Relaxed structures from a DFT study of the fcc Cu(111) / about 10 Å of melt-quenched Ta3SiN2 / fcc Cu(111) junction

They can include metastable forms and reference structures, such as a clean host or a free molecule. Learned potentials proposed many of the starting structures, and made any amorphous part.

The stack (Cu140N18Si9Ta27), relaxed in r2SCAN under constraints:
194
Lattice="8.7588 0 0 2.1897 8.8496 0 0 0 42" pbc="T T F"
Cu 2.92 0 6.5
Cu 7.299 0 6.5
Cu 0.73 1.264 6.5
Cu 5.109 1.264 6.5
Cu 2.92 2.528 6.5
Cu 7.299 2.528 6.5
Cu 5.109 3.793 6.5
Cu 9.489 3.793 6.5
Cu 2.92 5.057 6.5
Cu 7.299 5.057 6.5
Cu 5.109 6.321 6.5
Cu 9.489 6.321 6.5
Cu 2.92 7.585 6.5
Cu 7.299 7.585 6.5
Cu 1.46 0 8.564
Cu 5.839 0 8.564
Cu 3.65 1.264 8.564
Cu 8.029 1.264 8.564
Cu 1.46 2.528 8.564
Cu 5.839 2.528 8.564
Cu 3.65 3.793 8.564
Cu 8.029 3.793 8.564
Cu 1.46 5.057 8.564
Cu 5.839 5.057 8.564
Cu 3.65 6.321 8.564
Cu 8.029 6.321 8.564
Cu 5.839 7.585 8.564
Cu 10.219 7.585 8.564
Cu 4.368 0.022 10.63
Cu 8.755 0.034 10.604
Cu 6.559 1.288 10.647
Cu 4.36 2.534 10.625
Cu 2.169 3.769 10.621
Cu 6.569 3.784 10.636
Cu 4.38 5.052 10.588
Cu 8.78 5.053 10.635
Cu 2.194 6.333 10.612
Cu 6.596 6.308 10.573
Cu 4.391 7.618 10.619
Cu 8.771 7.607 10.605
Cu 2.182 1.255 10.678
Cu 8.749 2.533 10.672
Cu 2.896 5.011 12.599
Cu 5.151 6.327 12.553
Cu 2.901 7.649 12.62
Cu 7.269 7.559 12.593
Cu 7.313 0.035 12.673
Cu 5.087 1.299 12.711
Cu 2.908 2.497 12.732
Cu 5.084 3.783 12.691
Cu 7.326 5.031 12.664
Cu 9.484 6.362 12.686
Cu 0.73 1.258 12.784
Cu 7.297 2.555 12.792
Cu 9.475 3.798 12.778
Cu 5.133 8.83 12.88
Cu 3.688 6.328 14.408
Cu 7.956 8.728 14.548
Cu 5.831 5.106 14.613
Cu 1.516 5.194 14.746
Cu 7.96 6.337 14.687
Cu 1.446 2.546 14.804
Cu 3.647 3.854 14.757
Cu 10.237 7.622 14.821
Cu 8.023 1.348 14.87
Cu 5.89 2.667 14.914
Cu 3.741 1.242 14.975
Cu 8.102 3.905 15.012
Cu 3.675 8.826 14.973
Cu 5.777 7.509 15.114
N 2.82 2.626 16.324
Si 6.146 0.889 16.457
Si 8.434 0.051 16.835
Ta 3.578 6.787 16.837
N 8.39 4.569 17.047
Ta 9.035 6.705 17.074
Ta 1.581 4.07 17.208
N 4.378 4.866 17.192
Ta 6.465 5.218 17.191
Ta 1.915 1.139 17.417
Ta 4.535 2.801 17.399
Ta 7.799 2.55 17.673
N 2.005 5.957 17.994
N 7.324 6.912 18.174
N 3.612 0.957 18.559
Ta 5.5 0.051 18.786
N 4.426 7.083 18.963
Ta 3.722 5.129 19.195
Ta 2.278 7.803 19.214
Si 0.952 3.035 19.531
Si 6.181 3.839 19.533
Ta 6.256 6.398 19.854
Ta 3.71 2.447 20.136
N 9.242 8.284 20.092
Ta 4.697 8.78 20.16
Ta 7.597 1.546 20.307
N 5.436 1.28 20.577
N 2.474 6.154 20.717
N 0.535 0.443 20.846
Si 9.93 4.933 21.094
Ta 7.951 8.282 21.601
Ta 7.552 4.3 21.768
N 7.035 6.443 21.79
Ta 1.341 2.183 21.987
Ta 3.67 4.801 22.036
N 3.472 2.72 22.173
N 4.582 8.122 22.202
Ta 2.447 7.764 22.281
Ta 5.617 2.248 22.416
Si 5.372 6.584 22.576
N 9.364 7.186 22.984
N 0.282 0.789 23.475
Si 4.585 0.336 23.846
N 7.806 4.695 23.834
Ta 9.895 5.147 23.763
N 1.4 3.173 23.904
Ta 7.531 6.764 24.028
Ta 3.296 2.611 24.228
Ta 8.214 2.694 24.235
Ta 4.182 8.804 24.218
Ta 7.218 0.033 24.304
Ta 5.763 4.575 24.31
Si 3.478 6.085 24.433
Si 5.803 2.092 25.002
Cu 6.597 8.656 26.213
Cu 2.055 6.104 26.333
Cu 8.679 4.836 26.435
Cu 4.35 7.346 26.444
Cu 4.245 4.826 26.497
Cu 6.492 6.103 26.506
Cu 8.714 7.339 26.472
Cu 2.242 8.63 26.535
Cu 2.228 1.079 26.602
Cu 2.077 3.592 26.573
Cu 8.777 2.272 26.733
Cu 4.32 2.368 26.718
Cu 6.582 3.577 26.681
Cu 6.666 0.983 26.785
Cu 5.799 7.384 28.549
Cu 1.407 4.882 28.576
Cu 5.767 4.856 28.615
Cu 3.579 6.13 28.563
Cu 7.97 6.095 28.59
Cu 10.171 7.37 28.573
Cu 3.644 8.629 28.627
Cu 7.975 8.593 28.636
Cu 3.665 1.024 28.663
Cu 1.479 2.314 28.703
Cu 5.829 2.31 28.736
Cu 3.599 3.608 28.675
Cu 8.018 3.586 28.681
Cu 8.046 1.025 28.756
Cu 5.096 1.039 30.733
Cu 0.733 1.052 30.734
Cu 2.923 2.316 30.727
Cu 7.29 2.323 30.745
Cu 5.083 3.601 30.724
Cu 9.482 3.6 30.708
Cu 2.885 4.865 30.69
Cu 7.264 4.854 30.695
Cu 5.069 6.124 30.668
Cu 9.454 6.115 30.679
Cu 2.883 7.381 30.685
Cu 7.259 7.363 30.685
Cu 5.09 8.633 30.7
Cu 9.455 8.621 30.716
Cu 2.172 1.051 32.765
Cu 6.552 1.051 32.765
Cu 4.362 2.315 32.765
Cu 8.741 2.315 32.765
Cu 2.172 3.58 32.765
Cu 6.552 3.58 32.765
Cu 4.362 4.844 32.765
Cu 8.741 4.844 32.765
Cu 2.172 6.108 32.765
Cu 6.552 6.108 32.765
Cu 4.362 7.372 32.765
Cu 8.741 7.372 32.765
Cu 2.172 8.637 32.765
Cu 6.552 8.637 32.765
Cu 3.632 1.051 34.829
Cu 8.012 1.051 34.829
Cu 1.442 2.315 34.829
Cu 5.822 2.315 34.829
Cu 3.632 3.58 34.829
Cu 8.012 3.58 34.829
Cu 1.442 4.844 34.829
Cu 5.822 4.844 34.829
Cu 3.632 6.108 34.829
Cu 8.012 6.108 34.829
Cu 5.822 7.372 34.829
Cu 10.201 7.372 34.829
Cu 3.632 8.637 34.829
Cu 8.012 8.637 34.829

The stack (Cu140N18Si9Ta27), relaxed in r2SCAN under constraints:
194
Lattice="8.7588 0 0 2.1897 8.8496 0 0 0 42" pbc="T T F"
Cu 2.92 0 6.5
Cu 7.299 0 6.5
Cu 0.73 1.264 6.5
Cu 5.109 1.264 6.5
Cu 2.92 2.528 6.5
Cu 7.299 2.528 6.5
Cu 5.109 3.793 6.5
Cu 9.489 3.793 6.5
Cu 2.92 5.057 6.5
Cu 7.299 5.057 6.5
Cu 5.109 6.321 6.5
Cu 9.489 6.321 6.5
Cu 2.92 7.585 6.5
Cu 7.299 7.585 6.5
Cu 1.46 0 8.564
Cu 5.839 0 8.564
Cu 3.65 1.264 8.564
Cu 8.029 1.264 8.564
Cu 1.46 2.528 8.564
Cu 5.839 2.528 8.564
Cu 3.65 3.793 8.564
Cu 8.029 3.793 8.564
Cu 1.46 5.057 8.564
Cu 5.839 5.057 8.564
Cu 3.65 6.321 8.564
Cu 8.029 6.321 8.564
Cu 5.839 7.585 8.564
Cu 10.219 7.585 8.564
Cu 6.561 1.251 10.609
Cu 4.361 2.496 10.594
Cu 8.772 2.539 10.648
Cu 6.569 3.786 10.582
Cu 4.364 5.06 10.595
Cu 8.796 5.063 10.613
Cu 2.194 6.345 10.643
Cu 6.574 6.328 10.592
Cu 4.353 7.612 10.605
Cu 8.761 7.59 10.65
Cu 6.561 8.834 10.627
Cu 8.754 0.024 10.669
Cu 2.176 1.279 10.651
Cu 2.201 3.802 10.657
Cu 7.277 2.486 12.635
Cu 5.065 3.739 12.566
Cu 7.334 5.05 12.567
Cu 5.071 6.36 12.576
Cu 2.898 0.002 12.689
Cu 7.303 0.004 12.746
Cu 5.108 1.217 12.672
Cu 2.909 2.533 12.745
Cu 2.904 5.101 12.734
Cu 9.498 6.334 12.738
Cu 7.299 7.566 12.725
Cu 0.742 1.301 12.804
Cu 9.52 3.79 12.753
Cu 2.918 7.617 12.751
Cu 5.799 5.045 14.408
Cu 7.917 3.739 14.611
Cu 3.666 1.187 14.706
Cu 5.786 2.522 14.71
Cu 5.81 7.521 14.744
Cu 3.661 3.919 14.753
Cu 7.987 6.237 14.792
Cu 10.244 7.596 14.842
Cu 1.488 0.013 14.882
Cu 8.069 1.3 14.898
Cu 1.37 5.066 14.913
Cu 3.687 6.353 14.894
Cu 8.056 8.806 14.89
Cu 1.63 2.539 15.372
Si 3.908 2.519 16.59
Ta 6.069 5.423 16.821
Ta 8.639 3.906 17.001
Ta 6.393 1.667 17.125
Ta 6.1 8.667 17.088
Ta 0.296 0.014 17.221
Ta 2.759 4.885 17.175
Ta 9.041 6.766 17.234
N 6.993 6.97 17.636
N 6.634 3.704 17.795
N 2.324 6.792 17.83
N 9.267 8.728 17.792
N 8.53 1.974 17.893
N 4.645 5.505 18.215
N 2.188 0.254 18.256
Ta 1.762 2.363 18.494
Ta 4.696 3.496 18.848
N 8.704 5.214 18.78
N 2.629 4.198 19.159
Ta 4.017 7.204 19.18
N 5.766 1.779 19.521
Ta 7.594 3.05 19.557
Ta 3.798 0.681 19.744
Ta 7.36 6.682 19.732
Ta 6.889 0.056 19.855
Ta 1.632 6.049 19.87
N 2.228 8.119 19.939
N 0.683 2.71 20.424
Ta 2.597 3.357 21.034
N 3.577 6.147 20.992
Ta 0.733 0.741 21.137
Si 6.206 4.779 21.144
Ta 5.473 2.355 21.738
N 1.319 5.031 21.729
Si 8.656 6.233 21.9
Ta 5.112 7.249 21.884
Si 7.348 8.484 21.886
Si 3.057 1.079 22.199
Ta 8.603 3.551 22.239
Si 7.28 0.494 22.482
Ta 3.082 5.577 22.901
N 8.87 1.575 23.065
N 8.082 5.461 23.453
Ta 6.055 4.62 23.701
Ta 3.138 8.529 23.838
N 5.352 2.638 23.913
N 2.004 6.815 24.081
Ta 1.639 2.496 24.195
Ta 8.882 7.427 24.15
Ta 4.313 0.796 24.286
Si 5.397 7.079 24.45
Ta 7.296 2.018 24.469
Si 3.855 3.598 24.516
Si 8.613 4.386 24.774
Cu 4.777 5.619 26.233
Cu 2.555 6.984 26.199
Cu 0.393 0.73 26.317
Cu 6.991 7.066 26.288
Cu 4.744 8.315 26.298
Cu 2.528 4.383 26.393
Cu 2.713 1.876 26.513
Cu 6.973 4.429 26.466
Cu 9.212 8.37 26.547
Cu 9.174 3.116 26.613
Cu 4.833 3.164 26.648
Cu 9.142 5.785 26.56
Cu 4.884 0.672 26.738
Cu 6.961 1.937 26.926
Cu 3.337 5.724 28.38
Cu 5.532 6.983 28.426
Cu 3.335 8.231 28.415
Cu 9.947 6.986 28.544
Cu 3.313 0.619 28.605
Cu 1.154 1.899 28.589
Cu 3.301 3.194 28.612
Cu 1.16 4.473 28.59
Cu 5.526 4.497 28.571
Cu 7.7 5.747 28.557
Cu 7.746 8.208 28.641
Cu 7.764 0.63 28.709
Cu 7.738 3.264 28.706
Cu 5.479 1.947 28.777
Cu 1.856 0.63 30.638
Cu 4.06 4.467 30.623
Cu 1.91 5.718 30.623
Cu 6.258 5.736 30.631
Cu 4.078 6.97 30.56
Cu 6.251 8.228 30.648
Cu 6.256 0.65 30.7
Cu 4.02 1.916 30.699
Cu 8.449 1.934 30.69
Cu 1.864 3.186 30.659
Cu 6.254 3.219 30.704
Cu 8.464 4.489 30.682
Cu 8.475 6.972 30.659
Cu 10.665 8.215 30.663
Cu 0.42 0.666 32.717
Cu 4.799 0.666 32.717
Cu 2.609 1.93 32.717
Cu 6.989 1.93 32.717
Cu 4.799 3.194 32.717
Cu 9.178 3.194 32.717
Cu 2.609 4.458 32.717
Cu 6.989 4.458 32.717
Cu 4.799 5.722 32.717
Cu 9.178 5.722 32.717
Cu 2.609 6.987 32.717
Cu 6.989 6.987 32.717
Cu 4.799 8.251 32.717
Cu 9.178 8.251 32.717
Cu 3.339 0.666 34.781
Cu 7.719 0.666 34.781
Cu 1.149 1.93 34.781
Cu 5.529 1.93 34.781
Cu 3.339 3.194 34.781
Cu 7.719 3.194 34.781
Cu 1.149 4.458 34.781
Cu 5.529 4.458 34.781
Cu 3.339 5.722 34.781
Cu 7.719 5.722 34.781
Cu 5.529 6.987 34.781
Cu 9.908 6.987 34.781
Cu 3.339 8.251 34.781
Cu 7.719 8.251 34.781

The stack (Cu140N18Si9Ta27), relaxed in r2SCAN under constraints:
194
Lattice="8.7588 0 0 2.1897 8.8496 0 0 0 42" pbc="T T F"
Cu 2.92 0 6.5
Cu 7.299 0 6.5
Cu 0.73 1.264 6.5
Cu 5.109 1.264 6.5
Cu 2.92 2.528 6.5
Cu 7.299 2.528 6.5
Cu 5.109 3.793 6.5
Cu 9.489 3.793 6.5
Cu 2.92 5.057 6.5
Cu 7.299 5.057 6.5
Cu 5.109 6.321 6.5
Cu 9.489 6.321 6.5
Cu 2.92 7.585 6.5
Cu 7.299 7.585 6.5
Cu 1.46 0 8.564
Cu 5.839 0 8.564
Cu 3.65 1.264 8.564
Cu 8.029 1.264 8.564
Cu 1.46 2.528 8.564
Cu 5.839 2.528 8.564
Cu 3.65 3.793 8.564
Cu 8.029 3.793 8.564
Cu 1.46 5.057 8.564
Cu 5.839 5.057 8.564
Cu 3.65 6.321 8.564
Cu 8.029 6.321 8.564
Cu 5.839 7.585 8.564
Cu 10.219 7.585 8.564
Cu 0.019 0.006 10.63
Cu 4.389 0.008 10.587
Cu 2.187 1.293 10.608
Cu 6.576 1.277 10.618
Cu 8.754 2.537 10.628
Cu 4.377 2.551 10.613
Cu 2.176 3.807 10.643
Cu 4.362 5.046 10.626
Cu 8.748 5.053 10.649
Cu 2.19 6.322 10.645
Cu 6.561 6.302 10.607
Cu 4.381 7.585 10.619
Cu 8.78 7.586 10.599
Cu 6.567 3.801 10.658
Cu 2.925 0.04 12.601
Cu 5.086 1.295 12.631
Cu 7.312 7.552 12.579
Cu 7.307 0 12.651
Cu 0.76 1.281 12.694
Cu 7.302 2.535 12.724
Cu 2.934 2.568 12.71
Cu 5.119 3.803 12.748
Cu 9.477 3.776 12.739
Cu 5.084 6.27 12.659
Cu 9.464 6.306 12.704
Cu 2.93 7.552 12.716
Cu 2.92 5.06 12.755
Cu 7.304 5.078 12.783
Cu 5.821 7.599 14.497
Cu 7.922 8.841 14.578
Cu 8.082 1.195 14.68
Cu 1.461 5.02 14.746
Cu 10.217 7.572 14.707
Cu 3.69 8.794 14.681
Cu 3.615 1.237 14.754
Cu 5.803 2.467 14.769
Cu 1.512 2.551 14.827
Cu 8.045 3.846 14.853
Cu 3.736 3.851 14.866
Cu 5.924 5.121 14.88
Cu 3.655 6.337 15.018
Cu 7.994 6.429 15.057
N 2.667 2.168 16.471
Si 7.166 2.598 16.633
N 8.254 1.19 16.675
Si 9.778 6.245 16.66
Si 4.676 5.083 16.851
Ta 8.981 8.646 16.95
Ta 5.941 7.416 16.983
Ta 4.535 2.209 17.262
Ta 2.291 4.186 17.324
Ta 7.481 5.001 17.571
N 4.287 8.458 17.581
Ta 1.212 1.417 17.671
N 4.776 0.176 17.84
Ta 3.158 6.849 18.262
N 9.977 8.278 18.719
Si 7.089 2.962 19.136
N 5.296 2.468 19.257
Si 9.369 3.794 19.29
Ta 6.13 0.592 19.439
Ta 4.881 4.48 19.354
Ta 9.282 6.358 19.421
Ta 3.138 0.096 19.464
Si 2.858 2.928 19.494
Si 6.51 6.619 19.486
N 1.14 0.928 19.647
N 2.485 6.542 20.257
Ta 10.736 8.556 20.672
Ta 7.377 4.645 21.137
Ta 4.55 2.029 21.306
Ta 4.343 6.801 21.263
Ta 1.391 2.005 21.395
Ta 1.952 4.818 21.484
Si 7.4 2.036 21.551
N 8.97 5.976 21.603
Ta 7.794 7.715 21.56
Si 4.542 4.41 21.934
N 3.517 8.781 22.084
N 9.631 8.317 22.517
Ta 3.125 0.123 23.012
N 7.037 4.651 23.171
N 7.273 1.997 23.418
N 4.441 1.722 23.481
N 4.859 7.006 23.453
Ta 0.184 0.657 23.699
N 1.709 4.696 23.659
Ta 8.645 3.651 23.84
Ta 9.698 6.665 23.784
Ta 6.002 0.397 23.876
Ta 2.63 2.774 23.86
Ta 6.714 6.426 23.962
Ta 5.62 3.341 24.054
Ta 3.659 5.555 24.086
N 2.055 0.784 24.681
N 9.875 8.378 24.966
Cu 3.623 0.803 26.094
Cu 1.265 2.145 26.098
Cu 3.672 3.437 26.221
Cu 1.483 4.605 26.173
Cu 8.077 5.793 26.17
Cu 7.872 3.334 26.302
Cu 5.791 4.714 26.262
Cu 7.908 8.268 26.289
Cu 3.653 8.429 26.32
Cu 7.894 0.82 26.426
Cu 5.74 2.04 26.376
Cu 5.798 7.121 26.416
Cu 10.275 7.083 26.417
Cu 3.632 5.937 26.57
Cu 2.868 2.065 28.236
Cu 5.032 0.771 28.342
Cu 9.439 3.325 28.293
Cu 0.673 0.834 28.365
Cu 7.23 2.076 28.42
Cu 5.057 3.36 28.371
Cu 2.86 4.569 28.413
Cu 7.254 4.603 28.378
Cu 9.455 5.835 28.36
Cu 7.281 7.079 28.403
Cu 5.058 8.406 28.39
Cu 9.412 8.376 28.432
Cu 5.091 5.862 28.494
Cu 2.879 7.188 28.48
Cu 2.143 0.817 30.428
Cu 4.322 2.068 30.409
Cu 8.715 2.081 30.447
Cu 2.136 3.315 30.422
Cu 8.724 4.586 30.424
Cu 6.527 8.383 30.443
Cu 6.504 0.814 30.457
Cu 6.515 3.339 30.453
Cu 4.321 4.59 30.47
Cu 2.146 5.861 30.458
Cu 6.541 5.856 30.484
Cu 4.34 7.141 30.487
Cu 8.723 7.116 30.465
Cu 2.135 8.418 30.478
Cu 3.605 0.802 32.51
Cu 7.984 0.802 32.51
Cu 1.415 2.067 32.51
Cu 5.795 2.067 32.51
Cu 3.605 3.331 32.51
Cu 7.984 3.331 32.51
Cu 1.415 4.595 32.51
Cu 5.795 4.595 32.51
Cu 3.605 5.859 32.51
Cu 7.984 5.859 32.51
Cu 5.795 7.123 32.51
Cu 10.174 7.123 32.51
Cu 3.605 8.388 32.51
Cu 7.984 8.388 32.51
Cu 0.685 0.802 34.575
Cu 5.065 0.802 34.575
Cu 2.875 2.067 34.575
Cu 7.254 2.067 34.575
Cu 5.065 3.331 34.575
Cu 9.444 3.331 34.575
Cu 2.875 4.595 34.575
Cu 7.254 4.595 34.575
Cu 5.065 5.859 34.575
Cu 9.444 5.859 34.575
Cu 2.875 7.123 34.575
Cu 7.254 7.123 34.575
Cu 5.065 8.388 34.575
Cu 9.444 8.388 34.575

One of the parted halves (Cu70N18Si9Ta27), relaxed in r2SCAN with the first 28 atoms held:
124
Lattice="8.7588 0 0 2.1897 8.8496 0 0 0 42" pbc="T T F"
Cu 2.172 1.051 32.765
Cu 6.552 1.051 32.765
Cu 4.362 2.315 32.765
Cu 8.741 2.315 32.765
Cu 2.172 3.58 32.765
Cu 6.552 3.58 32.765
Cu 4.362 4.844 32.765
Cu 8.741 4.844 32.765
Cu 2.172 6.108 32.765
Cu 6.552 6.108 32.765
Cu 4.362 7.372 32.765
Cu 8.741 7.372 32.765
Cu 2.172 8.637 32.765
Cu 6.552 8.637 32.765
Cu 3.632 1.051 34.829
Cu 8.012 1.051 34.829
Cu 1.442 2.315 34.829
Cu 5.822 2.315 34.829
Cu 3.632 3.58 34.829
Cu 8.012 3.58 34.829
Cu 1.442 4.844 34.829
Cu 5.822 4.844 34.829
Cu 3.632 6.108 34.829
Cu 8.012 6.108 34.829
Cu 5.822 7.372 34.829
Cu 10.201 7.372 34.829
Cu 3.632 8.637 34.829
Cu 8.012 8.637 34.829
Si 6.234 0.822 16.356
N 2.754 2.628 16.423
Si 8.472 0.067 16.802
N 8.494 4.625 16.849
N 4.618 4.969 16.948
Ta 3.664 6.921 16.996
Ta 9.092 6.749 17.133
Ta 4.551 2.788 17.314
Ta 1.602 4.008 17.315
Ta 6.592 5.136 17.382
Ta 1.975 1.139 17.508
Ta 7.814 2.517 17.716
N 2.112 5.945 17.882
N 7.461 6.896 18.245
N 3.679 0.909 18.533
Ta 5.56 0.081 18.779
N 4.458 7.148 18.898
Ta 3.82 5.108 19.09
Ta 2.307 7.831 19.279
Si 0.976 2.92 19.493
Si 6.243 3.826 19.542
Ta 6.281 6.399 19.888
Ta 3.672 2.441 20.072
N 9.261 8.313 20.138
Ta 7.613 1.557 20.348
Ta 4.755 8.763 20.251
N 5.426 1.305 20.576
N 2.519 6.134 20.644
N 0.567 0.442 20.876
Si 9.935 4.929 21.068
Ta 7.949 8.306 21.608
Ta 7.55 4.334 21.797
N 7.061 6.456 21.816
Ta 1.358 2.223 21.976
Ta 3.692 4.821 21.956
N 3.474 2.742 22.14
Ta 2.471 7.753 22.302
N 4.622 8.164 22.273
Ta 5.601 2.271 22.404
Si 5.384 6.597 22.579
N 9.373 7.221 22.995
N 0.288 0.793 23.482
Ta 9.905 5.157 23.723
Si 4.589 0.359 23.869
N 1.414 3.183 23.91
N 7.825 4.712 23.868
Ta 7.552 6.778 24.036
Ta 3.323 2.657 24.205
Ta 8.219 2.708 24.206
Ta 4.17 8.826 24.242
Ta 7.233 0.049 24.323
Ta 5.773 4.589 24.312
Si 3.487 6.066 24.408
Si 5.818 2.109 24.999
Cu 6.596 8.648 26.23
Cu 2.058 6.105 26.322
Cu 8.68 4.839 26.435
Cu 4.349 7.34 26.445
Cu 4.243 4.823 26.49
Cu 6.496 6.104 26.514
Cu 8.721 7.344 26.483
Cu 2.243 8.628 26.546
Cu 2.231 1.08 26.62
Cu 2.074 3.588 26.565
Cu 8.772 2.269 26.719
Cu 4.318 2.365 26.708
Cu 6.582 3.578 26.685
Cu 6.656 0.986 26.795
Cu 1.409 4.881 28.57
Cu 5.766 4.857 28.616
Cu 3.581 6.127 28.56
Cu 7.973 6.095 28.593
Cu 5.801 7.385 28.552
Cu 10.175 7.368 28.579
Cu 3.647 8.627 28.632
Cu 7.978 8.591 28.646
Cu 3.67 1.026 28.667
Cu 1.476 2.316 28.701
Cu 5.828 2.313 28.737
Cu 3.599 3.606 28.67
Cu 8.021 3.585 28.677
Cu 8.048 1.025 28.756
Cu 5.097 1.04 30.735
Cu 0.735 1.052 30.734
Cu 2.922 2.316 30.726
Cu 7.291 2.324 30.744
Cu 5.082 3.601 30.724
Cu 9.482 3.6 30.707
Cu 2.886 4.864 30.688
Cu 7.264 4.852 30.695
Cu 5.069 6.124 30.667
Cu 9.455 6.113 30.678
Cu 2.885 7.38 30.686
Cu 7.259 7.361 30.689
Cu 5.092 8.633 30.702
Cu 9.457 8.621 30.718

One of the parted halves (Cu70), relaxed in r2SCAN with the first 28 atoms held:
70
Lattice="8.7588 0 0 2.1897 8.8496 0 0 0 42" pbc="T T F"
Cu 2.92 0 6.5
Cu 7.299 0 6.5
Cu 0.73 1.264 6.5
Cu 5.109 1.264 6.5
Cu 2.92 2.528 6.5
Cu 7.299 2.528 6.5
Cu 5.109 3.793 6.5
Cu 9.489 3.793 6.5
Cu 2.92 5.057 6.5
Cu 7.299 5.057 6.5
Cu 5.109 6.321 6.5
Cu 9.489 6.321 6.5
Cu 2.92 7.585 6.5
Cu 7.299 7.585 6.5
Cu 1.46 0 8.564
Cu 5.839 0 8.564
Cu 3.65 1.264 8.564
Cu 8.029 1.264 8.564
Cu 1.46 2.528 8.564
Cu 5.839 2.528 8.564
Cu 3.65 3.793 8.564
Cu 8.029 3.793 8.564
Cu 1.46 5.057 8.564
Cu 5.839 5.057 8.564
Cu 3.65 6.321 8.564
Cu 8.029 6.321 8.564
Cu 5.839 7.585 8.564
Cu 10.219 7.585 8.564
Cu 4.378 0.004 10.623
Cu 8.757 0.005 10.623
Cu 2.188 1.269 10.623
Cu 6.568 1.269 10.623
Cu 4.378 2.533 10.623
Cu 8.757 2.533 10.623
Cu 2.188 3.797 10.623
Cu 6.568 3.797 10.623
Cu 4.378 5.062 10.623
Cu 8.757 5.061 10.623
Cu 2.188 6.326 10.623
Cu 6.568 6.326 10.623
Cu 4.378 7.59 10.623
Cu 8.757 7.59 10.623
Cu 2.916 0.009 12.682
Cu 7.296 0.009 12.683
Cu 0.726 1.273 12.682
Cu 5.106 1.273 12.682
Cu 2.916 2.537 12.682
Cu 7.296 2.537 12.682
Cu 5.106 3.801 12.682
Cu 9.486 3.802 12.682
Cu 2.916 5.066 12.682
Cu 7.296 5.066 12.682
Cu 5.106 6.33 12.682
Cu 9.486 6.33 12.682
Cu 2.917 7.594 12.682
Cu 7.296 7.594 12.683
Cu 1.459 0.017 14.725
Cu 5.839 0.016 14.725
Cu 3.649 1.281 14.725
Cu 8.028 1.281 14.725
Cu 1.459 2.545 14.725
Cu 5.839 2.545 14.725
Cu 3.649 3.809 14.724
Cu 8.028 3.809 14.724
Cu 1.459 5.073 14.725
Cu 5.838 5.073 14.724
Cu 3.649 6.338 14.724
Cu 8.028 6.337 14.724
Cu 5.838 7.602 14.725
Cu 10.218 7.602 14.725

One of the parted halves (Cu70N18Si9Ta27), relaxed in r2SCAN with the first 28 atoms held:
124
Lattice="8.7588 0 0 2.1897 8.8496 0 0 0 42" pbc="T T F"
Cu 3.605 0.802 32.51
Cu 7.984 0.802 32.51
Cu 1.415 2.067 32.51
Cu 5.795 2.067 32.51
Cu 3.605 3.331 32.51
Cu 7.984 3.331 32.51
Cu 1.415 4.595 32.51
Cu 5.795 4.595 32.51
Cu 3.605 5.859 32.51
Cu 7.984 5.859 32.51
Cu 5.795 7.123 32.51
Cu 10.174 7.123 32.51
Cu 3.605 8.388 32.51
Cu 7.984 8.388 32.51
Cu 0.685 0.802 34.575
Cu 5.065 0.802 34.575
Cu 2.875 2.067 34.575
Cu 7.254 2.067 34.575
Cu 5.065 3.331 34.575
Cu 9.444 3.331 34.575
Cu 2.875 4.595 34.575
Cu 7.254 4.595 34.575
Cu 5.065 5.859 34.575
Cu 9.444 5.859 34.575
Cu 2.875 7.123 34.575
Cu 7.254 7.123 34.575
Cu 5.065 8.388 34.575
Cu 9.444 8.388 34.575
N 8.297 1.164 16.385
N 2.642 2.314 16.554
Si 7.171 2.541 16.62
Si 9.59 6.177 16.623
Si 4.795 5.021 16.816
Ta 9.119 8.674 16.938
Ta 6.063 7.253 17.187
Ta 4.494 2.236 17.353
Ta 2.344 4.244 17.385
N 4.347 8.352 17.449
Ta 1.269 1.262 17.463
N 4.821 0.173 17.718
Ta 7.519 4.876 17.718
Ta 3.226 6.77 18.282
N 10.041 8.272 18.65
Si 7.145 2.853 19.157
N 5.345 2.43 19.301
Si 9.463 3.793 19.325
Ta 3.159 0.089 19.397
Ta 6.14 0.529 19.396
Ta 4.955 4.468 19.379
Ta 9.333 6.354 19.446
N 1.169 0.984 19.519
Si 2.919 2.929 19.498
Si 6.547 6.604 19.573
N 2.516 6.558 20.293
Ta 10.807 8.589 20.602
Ta 7.469 4.603 21.134
Ta 1.43 2.02 21.348
Ta 4.616 2.005 21.318
Ta 4.371 6.789 21.256
Ta 1.983 4.842 21.522
Si 7.435 2.01 21.554
N 9.006 5.979 21.629
Ta 7.867 7.741 21.575
Si 4.567 4.386 21.945
N 3.576 8.798 22.034
N 9.701 8.32 22.505
Ta 3.167 0.12 23.001
N 7.054 4.654 23.158
N 7.322 2.001 23.434
N 4.916 6.996 23.431
N 4.485 1.712 23.506
Ta 0.229 0.667 23.655
N 1.749 4.697 23.692
Ta 8.678 3.665 23.832
Ta 9.756 6.671 23.796
Ta 6.056 0.398 23.89
Ta 2.667 2.774 23.853
Ta 6.778 6.437 23.959
Ta 5.662 3.337 24.062
Ta 3.714 5.549 24.086
N 2.089 0.786 24.654
N 9.988 8.377 24.951
Cu 3.609 0.812 26.105
Cu 1.283 2.146 26.091
Cu 3.684 3.439 26.227
Cu 1.49 4.609 26.176
Cu 8.085 5.799 26.182
Cu 7.881 3.338 26.294
Cu 5.796 4.715 26.264
Cu 7.887 8.277 26.3
Cu 3.647 8.427 26.314
Cu 7.892 0.825 26.412
Cu 5.745 2.034 26.384
Cu 5.787 7.116 26.399
Cu 10.258 7.096 26.44
Cu 3.623 5.941 26.571
Cu 2.868 2.067 28.239
Cu 5.027 0.773 28.35
Cu 9.439 3.324 28.288
Cu 0.672 0.833 28.357
Cu 7.234 2.076 28.416
Cu 5.058 3.359 28.375
Cu 2.859 4.57 28.414
Cu 7.254 4.601 28.377
Cu 9.456 5.835 28.368
Cu 7.276 7.078 28.402
Cu 5.057 8.404 28.381
Cu 9.407 8.384 28.434
Cu 5.089 5.861 28.492
Cu 2.878 7.188 28.488
Cu 2.142 0.816 30.426
Cu 4.32 2.069 30.413
Cu 8.716 2.081 30.445
Cu 2.135 3.314 30.421
Cu 8.723 4.586 30.424
Cu 6.525 8.383 30.442
Cu 6.503 0.816 30.457
Cu 6.515 3.338 30.453
Cu 4.32 4.591 30.47
Cu 2.146 5.86 30.462
Cu 6.54 5.855 30.484
Cu 4.341 7.141 30.487
Cu 8.722 7.117 30.465
Cu 2.134 8.42 30.478
